Relaxed surfaces of CaMgSe2 (R-3m)

Miller indices refer to the conventional cell with roughly a = 4.0 Å, c = 19.7 Å. A slab's termination, or an adsorbate's site, needn't be the most stable one. Unless it was free, the lattice is the bulk crystal's, which may come from another functional.

A (10-14) slab (5 Ca, 5 Mg and 10 Se atoms), relaxed in r2SCAN+rVV10:
20
Lattice="4.0185 0 0 0 8.0378 0 0 0 26.5386" pbc="T T F"
Se 0 4.154 7.451
Ca 2.009 2.003 7.588
Se 0 7.914 7.577
Mg 2.009 6.031 7.786
Mg 0 0.015 10.355
Ca 0 4.011 10.404
Se 2.009 6.139 10.403
Se 2.009 1.901 10.474
Se 0 0.117 13.19
Mg 2.009 2.01 13.269
Se 0 3.903 13.349
Ca 2.009 6.029 13.269
Ca 0 0.009 16.134
Se 2.009 2.118 16.064
Se 2.009 5.919 16.135
Mg 0 4.005 16.183
Mg 2.009 6.026 18.752
Ca 2.009 2.017 18.951
Se 0 4.144 18.961
Se 0 7.903 19.087
